Relaxed structures: HgGa4P4Se

In HgGa4P4Se, every Se atom was replaced by S or Te. Each began in the structure of HgGa4P4Se, and the atoms and the lattice relaxed within its symmetry.

HgGa4P4Se (R3m), relaxed in GAM (VASP):
{"group": "R3m", "cell": {"a": 3.962, "c": 50.022}, "sites": [["Ga", "3a", 0, 0, 0.1916], ["Ga", "3a", 0, 0, 0.3987], ["Ga", "3a", 0, 0, 0.588], ["Ga", "3a", 0, 0, 0.7952], ["Hg", "3a", 0, 0, 0.0006], ["P", "3a", 0, 0, 0.0501], ["P", "3a", 0, 0, 0.2395], ["P", "3a", 0, 0, 0.4465], ["P", "3a", 0, 0, 0.8429], ["Se", "3a", 0, 0, 0.6373]]}

HgGa4P4S (R3m), relaxed in GAM (VASP):
{"group": "R3m", "cell": {"a": 3.939, "c": 49.14}, "sites": [["Ga", "3a", 0, 0, 0.2051], ["Ga", "3a", 0, 0, 0.4093], ["Ga", "3a", 0, 0, 0.6031], ["Ga", "3a", 0, 0, 0.8071], ["Hg", "3a", 0, 0, 0.002], ["P", "3a", 0, 0, 0.1564], ["P", "3a", 0, 0, 0.5544], ["P", "3a", 0, 0, 0.7583], ["P", "3a", 0, 0, 0.9519], ["S", "3a", 0, 0, 0.3624]]}

HgGa4P4S (R3m), relaxed in HSE06 (our DFT code):
{"group": "R3m", "cell": {"a": 3.896, "c": 48.576}, "sites": [["Ga", "3a", 0, 0, 0.1931], ["Ga", "3a", 0, 0, 0.3968], ["Ga", "3a", 0, 0, 0.5908], ["Ga", "3a", 0, 0, 0.795], ["Hg", "3a", 0, 0, 0.9974], ["P", "3a", 0, 0, 0.0478], ["P", "3a", 0, 0, 0.2419], ["P", "3a", 0, 0, 0.4457], ["P", "3a", 0, 0, 0.8438], ["S", "3a", 0, 0, 0.6379]]}

HgGa4P4Te (R3m), relaxed in GAM (VASP):
{"group": "R3m", "cell": {"a": 4.003, "c": 51.206}, "sites": [["Ga", "3a", 0, 0, 0.19], ["Ga", "3a", 0, 0, 0.4005], ["Ga", "3a", 0, 0, 0.5847], ["Ga", "3a", 0, 0, 0.7954], ["Hg", "3a", 0, 0, 0.0039], ["P", "3a", 0, 0, 0.0523], ["P", "3a", 0, 0, 0.2369], ["P", "3a", 0, 0, 0.4472], ["P", "3a", 0, 0, 0.842], ["Te", "3a", 0, 0, 0.6372]]}

HgGa4P4Te (R3m), held on the lattice of HgGa4P4Se, relaxed in r2SCAN (our DFT code):
{"group": "R3m", "cell": {"a": 3.903, "c": 49.283}, "sites": [["Ga", "3a", 0, 0, 0.1903], ["Ga", "3a", 0, 0, 0.3997], ["Ga", "3a", 0, 0, 0.5853], ["Ga", "3a", 0, 0, 0.795], ["Hg", "3a", 0, 0, 0.0034], ["P", "3a", 0, 0, 0.052], ["P", "3a", 0, 0, 0.2376], ["P", "3a", 0, 0, 0.4471], ["P", "3a", 0, 0, 0.8423], ["Te", "3a", 0, 0, 0.6374]]}

HgGa4P4Te (R3m), held on the lattice of HgGa4P4Se, relaxed in PBEsol (our DFT code):
{"group": "R3m", "cell": {"a": 3.894, "c": 49.057}, "sites": [["Ga", "3a", 0, 0, 0.205], ["Ga", "3a", 0, 0, 0.4148], ["Ga", "3a", 0, 0, 0.6003], ["Ga", "3a", 0, 0, 0.8098], ["Hg", "3a", 0, 0, 0.9967], ["P", "3a", 0, 0, 0.1576], ["P", "3a", 0, 0, 0.5528], ["P", "3a", 0, 0, 0.7623], ["P", "3a", 0, 0, 0.9481], ["Te", "3a", 0, 0, 0.3624]]}

HgGa4P4Te (R3m), held on the lattice of HgGa4P4Se, relaxed in GAM (VASP):
{"group": "R3m", "cell": {"a": 3.963, "c": 50.017}, "sites": [["Ga", "3a", 0, 0, 0.1899], ["Ga", "3a", 0, 0, 0.4003], ["Ga", "3a", 0, 0, 0.5848], ["Ga", "3a", 0, 0, 0.7951], ["Hg", "3a", 0, 0, 0.0038], ["P", "3a", 0, 0, 0.0524], ["P", "3a", 0, 0, 0.2371], ["P", "3a", 0, 0, 0.4473], ["P", "3a", 0, 0, 0.8421], ["Te", "3a", 0, 0, 0.6373]]}

HgGa4P4Te (R3m), held on the lattice of HgGa4P4Se, relaxed in HSE06 (our DFT code):
{"group": "R3m", "cell": {"a": 3.916, "c": 49.286}, "sites": [["Ga", "3a", 0, 0, 0.1904], ["Ga", "3a", 0, 0, 0.3995], ["Ga", "3a", 0, 0, 0.5856], ["Ga", "3a", 0, 0, 0.795], ["Hg", "3a", 0, 0, 0.0031], ["P", "3a", 0, 0, 0.0518], ["P", "3a", 0, 0, 0.2379], ["P", "3a", 0, 0, 0.447], ["P", "3a", 0, 0, 0.8424], ["Te", "3a", 0, 0, 0.6377]]}
